Relaxed structures: Fm-3m LiF(100) on F-43m SiGe(110)

8 cells of LiF(100) on 3 of SiGe(110), with [001] along [1-10]; the film is strained by +4.6% and −1.4% in the plane and −0.7% along its normal. The learned potential PET-MAD placed the film on the substrate, for up to three pairs of terminations. DFT then relaxed up to 6 Å on each side of the interface, with the rest of the substrate held and the rest of the film rigid, and the same atoms of each slab alone.

The interface (72 F, 36 Ge, 6 H, 72 Li and 36 Si atoms), relaxed in r2SCAN+rVV10:
222
Lattice="3.9106 0 0 0 16.5915 0 0 0 56" pbc="T T F"
H 1.962 3.64 7.125
H 1.962 9.171 7.125
H 1.962 14.701 7.125
H 0.014 0.519 7.155
H 0.014 6.05 7.155
H 0.014 11.581 7.155
Si 0.007 1.399 8.363
Ge 1.963 2.748 8.378
Si 0.007 6.929 8.363
Ge 1.963 8.278 8.378
Si 0.007 12.46 8.363
Ge 1.963 13.809 8.378
Ge 0.007 0.002 10.298
Si 1.961 4.153 10.297
Ge 0.007 5.533 10.298
Si 1.961 9.684 10.297
Ge 0.007 11.063 10.298
Si 1.961 15.214 10.297
Si 0.003 1.384 12.25
Ge 1.959 2.767 12.252
Si 0.003 6.914 12.25
Ge 1.959 8.297 12.252
Si 0.003 12.445 12.25
Ge 1.959 13.828 12.252
Ge 0 0 14.206
Si 1.955 4.148 14.206
Ge 0 5.53 14.206
Si 1.955 9.678 14.206
Ge 0 11.061 14.206
Si 1.955 15.209 14.206
Si 0 1.383 16.161
Ge 1.955 2.765 16.161
Si 0 6.913 16.161
Ge 1.955 8.296 16.161
Si 0 12.444 16.161
Ge 1.955 13.826 16.161
Ge 0 0 18.117
Si 1.955 4.148 18.117
Ge 0 5.53 18.117
Si 1.955 9.678 18.117
Ge 0 11.061 18.117
Si 1.955 15.209 18.117
Si 0 1.383 20.072
Ge 1.955 2.765 20.072
Si 0 6.913 20.072
Ge 1.955 8.296 20.072
Si 0 12.444 20.072
Ge 1.955 13.826 20.072
Ge 0 0 22.027
Si 1.955 4.148 22.027
Ge 0 5.53 22.027
Si 1.955 9.678 22.027
Ge 0 11.061 22.027
Si 1.955 15.209 22.027
Si 0 1.383 23.983
Ge 1.955 2.765 23.983
Si 0 6.913 23.983
Ge 1.955 8.296 23.983
Si 0 12.444 23.983
Ge 1.955 13.826 23.983
Ge 3.91 0.015 25.945
Si 1.959 4.159 25.925
Si 1.956 9.695 25.949
Si 1.954 15.225 25.924
Ge 0.004 5.544 25.952
Ge 3.91 11.095 25.968
Si 0.005 1.346 27.934
Ge 1.96 2.733 27.883
Ge 1.965 8.239 27.908
Si 3.905 12.466 27.948
Ge 1.949 13.854 27.919
Si 0.01 6.854 27.959
Si 1.977 10.093 29.349
Si 1.952 4.544 29.385
Si 1.934 15.683 29.425
Ge 3.907 5.713 30.137
Ge 0.02 11.267 30.067
Ge 3.892 0.294 30.159
F 1.83 14.409 33.029
F 1.832 1.955 33.06
Li 3.787 1.973 33.091
Li 1.831 4.048 33.137
F 3.786 4.027 33.055
F 1.834 6.115 33.091
Li 3.787 6.146 33.114
Li 1.83 8.179 33.123
F 3.786 8.205 33.071
F 1.831 10.261 33.057
Li 3.785 10.256 33.139
Li 1.828 12.332 33.122
F 3.783 12.348 33.121
Li 3.785 14.387 33.133
F 3.784 16.448 33.111
Li 1.83 16.485 33.146
Li 1.831 1.962 35.045
Li 3.786 4.035 35.047
F 3.786 1.964 35.055
F 1.831 4.035 35.061
Li 1.831 6.113 35.055
F 3.787 6.114 35.062
F 1.831 8.191 35.064
Li 3.786 8.187 35.055
Li 1.83 10.26 35.056
F 3.785 10.258 35.068
F 1.829 12.336 35.071
Li 3.784 12.334 35.067
Li 1.83 14.403 35.055
F 3.785 14.406 35.07
F 1.83 16.477 35.072
Li 3.785 16.478 35.066
F 1.83 1.964 37.03
Li 3.786 1.965 37.03
Li 1.83 4.035 37.033
F 3.786 4.037 37.03
F 1.831 6.111 37.032
Li 3.786 6.11 37.033
Li 1.83 8.185 37.035
F 3.786 8.185 37.033
F 1.83 10.259 37.034
Li 3.785 10.257 37.037
Li 1.83 12.333 37.038
F 3.785 12.333 37.038
F 1.83 14.407 37.035
Li 3.785 14.406 37.038
Li 1.83 16.482 37.038
F 3.785 16.483 37.036
Li 1.83 1.963 39.006
F 3.785 1.963 39.006
F 1.83 4.037 39.006
Li 3.785 4.037 39.006
Li 1.83 6.111 39.006
F 3.785 6.111 39.006
F 1.83 8.185 39.006
Li 3.785 8.185 39.006
Li 1.83 10.259 39.006
F 3.785 10.259 39.006
F 1.83 12.333 39.006
Li 3.785 12.333 39.006
Li 1.83 14.407 39.006
F 3.785 14.407 39.006
F 1.83 16.481 39.006
Li 3.785 16.481 39.006
F 1.83 1.963 40.976
Li 3.785 1.963 40.976
Li 1.83 4.037 40.976
F 3.785 4.037 40.976
F 1.83 6.111 40.976
Li 3.785 6.111 40.976
Li 1.83 8.185 40.976
F 3.785 8.185 40.976
F 1.83 10.259 40.976
Li 3.785 10.259 40.976
Li 1.83 12.333 40.976
F 3.785 12.333 40.976
F 1.83 14.407 40.976
Li 3.785 14.407 40.976
Li 1.83 16.481 40.976
F 3.785 16.481 40.976
Li 1.83 1.963 42.945
F 3.785 1.963 42.945
F 1.83 4.037 42.945
Li 3.785 4.037 42.945
Li 1.83 6.111 42.945
F 3.785 6.111 42.945
F 1.83 8.185 42.945
Li 3.785 8.185 42.945
Li 1.83 10.259 42.945
F 3.785 10.259 42.945
F 1.83 12.333 42.945
Li 3.785 12.333 42.945
Li 1.83 14.407 42.945
F 3.785 14.407 42.945
F 1.83 16.481 42.945
Li 3.785 16.481 42.945
F 1.83 1.963 44.915
Li 3.785 1.963 44.915
Li 1.83 4.037 44.915
F 3.785 4.037 44.915
F 1.83 6.111 44.915
Li 3.785 6.111 44.915
Li 1.83 8.185 44.915
F 3.785 8.185 44.915
F 1.83 10.259 44.915
Li 3.785 10.259 44.915
Li 1.83 12.333 44.915
F 3.785 12.333 44.915
F 1.83 14.407 44.915
Li 3.785 14.407 44.915
Li 1.83 16.481 44.915
F 3.785 16.481 44.915
Li 1.833 1.967 46.9
F 3.787 1.962 46.888
F 1.831 4.036 46.888
Li 3.789 4.041 46.9
Li 1.833 6.115 46.9
F 3.787 6.109 46.888
F 1.831 8.184 46.888
Li 3.789 8.189 46.9
Li 1.833 10.263 46.9
F 3.787 10.257 46.888
F 1.831 12.331 46.888
Li 3.789 12.337 46.9
Li 1.833 14.411 46.9
F 3.787 14.405 46.888
F 1.831 16.479 46.888
Li 3.789 16.485 46.9
Li 3.788 1.963 48.82
Li 1.832 4.037 48.82
Li 3.788 6.111 48.82
Li 1.832 8.184 48.82
Li 3.788 10.258 48.82
Li 1.832 12.332 48.82
Li 3.788 14.406 48.82
Li 1.832 16.48 48.82
F 1.833 1.963 48.9
F 3.788 4.037 48.9
F 1.833 6.111 48.9
F 3.788 8.185 48.9
F 1.833 10.259 48.9
F 3.788 12.333 48.9
F 1.833 14.407 48.9
F 3.788 16.48 48.9

The strained slab of Fm-3m LiF(100) alone (72 F and 72 Li atoms), relaxed in r2SCAN+rVV10:
144
Lattice="3.9106 0 0 0 16.5915 0 0 0 30.24" pbc="T T F"
F 1.828 1.965 7.21
F 3.783 4.037 7.211
F 1.828 6.111 7.211
F 3.783 8.186 7.21
F 1.828 10.261 7.21
F 3.783 12.336 7.211
F 1.828 14.408 7.211
F 3.783 16.482 7.21
Li 3.784 1.96 7.27
Li 1.829 4.031 7.272
Li 3.784 6.104 7.27
Li 1.829 8.179 7.271
Li 3.783 10.254 7.271
Li 1.829 12.329 7.271
Li 3.783 14.401 7.269
Li 1.829 16.476 7.269
Li 1.827 1.959 9.195
F 3.783 1.963 9.208
F 1.828 4.037 9.208
Li 3.782 4.036 9.197
Li 1.827 6.108 9.196
F 3.783 6.111 9.207
F 1.828 8.185 9.207
Li 3.782 8.181 9.195
Li 1.827 10.257 9.193
F 3.783 10.26 9.207
F 1.828 12.334 9.208
Li 3.782 12.333 9.196
Li 1.827 14.405 9.195
F 3.783 14.408 9.208
F 1.827 16.482 9.208
Li 3.783 16.477 9.195
F 1.827 1.964 11.179
Li 3.782 1.955 11.178
Li 1.826 4.03 11.179
F 3.782 4.039 11.179
F 1.827 6.114 11.178
Li 3.781 6.107 11.18
Li 1.826 8.181 11.179
F 3.782 8.187 11.178
F 1.827 10.261 11.179
Li 3.781 10.253 11.179
Li 1.827 12.327 11.179
F 3.782 12.335 11.179
F 1.827 14.409 11.179
Li 3.781 14.402 11.18
Li 1.827 16.478 11.179
F 3.782 16.484 11.179
Li 1.827 1.965 13.152
F 3.782 1.965 13.152
F 1.827 4.039 13.152
Li 3.782 4.039 13.152
Li 1.827 6.112 13.152
F 3.782 6.112 13.152
F 1.827 8.186 13.152
Li 3.782 8.186 13.152
Li 1.827 10.26 13.152
F 3.782 10.26 13.152
F 1.827 12.334 13.152
Li 3.782 12.334 13.152
Li 1.827 14.408 13.152
F 3.782 14.408 13.152
F 1.827 16.482 13.152
Li 3.782 16.482 13.152
F 1.827 1.965 15.122
Li 3.782 1.965 15.122
Li 1.827 4.039 15.122
F 3.782 4.039 15.122
F 1.827 6.112 15.122
Li 3.782 6.112 15.122
Li 1.827 8.186 15.122
F 3.782 8.186 15.122
F 1.827 10.26 15.122
Li 3.782 10.26 15.122
Li 1.827 12.334 15.122
F 3.782 12.334 15.122
F 1.827 14.408 15.122
Li 3.782 14.408 15.122
Li 1.827 16.482 15.122
F 3.782 16.482 15.122
Li 1.827 1.965 17.092
F 3.782 1.965 17.092
F 1.827 4.039 17.092
Li 3.782 4.039 17.092
Li 1.827 6.112 17.092
F 3.782 6.112 17.092
F 1.827 8.186 17.092
Li 3.782 8.186 17.092
Li 1.827 10.26 17.092
F 3.782 10.26 17.092
F 1.827 12.334 17.092
Li 3.782 12.334 17.092
Li 1.827 14.408 17.092
F 3.782 14.408 17.092
F 1.827 16.482 17.092
Li 3.782 16.482 17.092
F 1.827 1.965 19.062
Li 3.782 1.965 19.062
Li 1.827 4.039 19.062
F 3.782 4.039 19.062
F 1.827 6.112 19.062
Li 3.782 6.112 19.062
Li 1.827 8.186 19.062
F 3.782 8.186 19.062
F 1.827 10.26 19.062
Li 3.782 10.26 19.062
Li 1.827 12.334 19.062
F 3.782 12.334 19.062
F 1.827 14.408 19.062
Li 3.782 14.408 19.062
Li 1.827 16.482 19.062
F 3.782 16.482 19.062
Li 1.83 1.968 21.046
F 3.783 1.963 21.035
F 1.828 4.037 21.035
Li 3.785 4.042 21.046
Li 1.83 6.116 21.046
F 3.783 6.111 21.035
F 1.828 8.185 21.035
Li 3.785 8.19 21.046
Li 1.83 10.264 21.046
F 3.783 10.259 21.035
F 1.828 12.332 21.035
Li 3.785 12.338 21.046
Li 1.83 14.412 21.046
F 3.783 14.406 21.035
F 1.828 16.48 21.035
Li 3.785 16.486 21.046
F 1.829 1.964 23.047
Li 3.784 1.964 22.966
Li 1.829 4.038 22.966
F 3.785 4.038 23.047
F 1.829 6.112 23.047
Li 3.784 6.112 22.966
Li 1.829 8.186 22.966
F 3.785 8.186 23.047
F 1.829 10.26 23.047
Li 3.784 10.26 22.966
Li 1.829 12.334 22.966
F 3.785 12.334 23.047
F 1.829 14.408 23.047
Li 3.784 14.407 22.966
Li 1.829 16.481 22.966
F 3.785 16.482 23.047
